Relaxed structures: P21/c HfO2(111) on Pnma YCuS2(100)

1 cell of HfO2(111) on 2 of YCuS2(100), with [01-1] along [011]; the film is strained by +1.5% and −0.9% in the plane and −0.1% along its normal. The learned potential PET-MAD placed the film on the substrate, for up to three pairs of terminations. DFT then relaxed up to 6 Å on each side of the interface, with the rest of the substrate held and the rest of the film rigid, and the same atoms of each slab alone.

The strained slab of P21/c HfO2(111) alone (28 Hf and 56 O atoms), relaxed in r2SCAN+rVV10:
84
Lattice="3.9301 6.2292 0 -3.9301 6.2292 0 0 0 33.6" pbc="T T F"
O -1.472 3.227 7.27
O 3.445 6.63 7.542
O -1.177 6.173 7.62
O 1.585 3.402 7.79
Hf -0.243 4.439 8.216
Hf -2.583 7.381 8.283
Hf 1.983 7.942 8.463
Hf -0.807 10.935 8.553
O 1.373 5.872 8.886
O 0.334 9.214 8.937
O -0.297 2.424 9.389
O -3.243 5.782 9.545
O -1.608 7.657 10.046
O -0.619 4.822 10.244
O 2.566 4.256 10.477
O 1.579 7.721 10.651
Hf -0.238 8.801 10.982
Hf 1.173 5.66 11.098
Hf -2.229 6.04 11.27
Hf -0.775 2.871 11.377
O 1.318 10.204 11.709
O 0.359 1.231 11.895
O -0.396 6.83 12.104
O 0.518 4.054 12.371
O 2.31 5.777 12.801
O -0.706 9.214 13.066
O 2.44 8.569 13.296
O -2.433 5.841 13.466
Hf -0.328 0.723 13.832
Hf 1.101 10.008 13.914
Hf 1.633 4.193 14.075
Hf -0.868 7.248 14.156
O 1.237 2.131 14.521
O 0.294 5.631 14.692
O -0.49 11.218 14.922
O 0.424 8.425 15.187
O -1.7 3.936 15.608
O 3.144 7.373 15.873
O -1.57 6.729 16.103
O 1.417 4 16.273
Hf -0.408 5.111 16.639
Hf 1.022 1.938 16.721
Hf 1.554 8.581 16.882
Hf 2.982 5.407 16.964
O 1.157 6.52 17.328
O 0.214 10.019 17.499
O -0.57 3.148 17.729
O -3.585 6.585 17.994
O -1.78 8.324 18.415
O -0.866 5.532 18.68
O 2.28 4.888 18.91
O 1.338 8.388 19.08
Hf -0.487 9.499 19.446
Hf 0.942 6.326 19.528
Hf -2.456 6.74 19.689
Hf -1.027 3.566 19.771
O -2.852 4.679 20.136
O 0.135 1.95 20.306
O -0.649 7.537 20.536
O 0.265 4.744 20.801
O 2.049 6.474 21.24
O -0.952 9.921 21.503
O -1.703 3.071 21.711
O -2.675 6.547 21.898
Hf -0.576 1.421 22.227
Hf 0.875 10.71 22.336
Hf 1.403 4.859 22.507
Hf -1.115 7.949 22.626
O 1.005 2.796 22.95
O 0.002 6.251 23.133
O 3.187 5.694 23.361
O 0.266 9.087 23.557
O -2.062 4.751 24.078
O -1.054 1.875 24.214
O 1.201 4.638 24.728
O -1.678 7.545 24.678
Hf 0.596 2.569 25.143
Hf -0.547 5.809 25.056
Hf 1.232 9.366 25.327
Hf 2.825 6.065 25.394
O 1.001 7.106 25.823
O -0.176 10.57 26.009
O -0.868 3.883 26.065
O 0.123 1.055 26.34
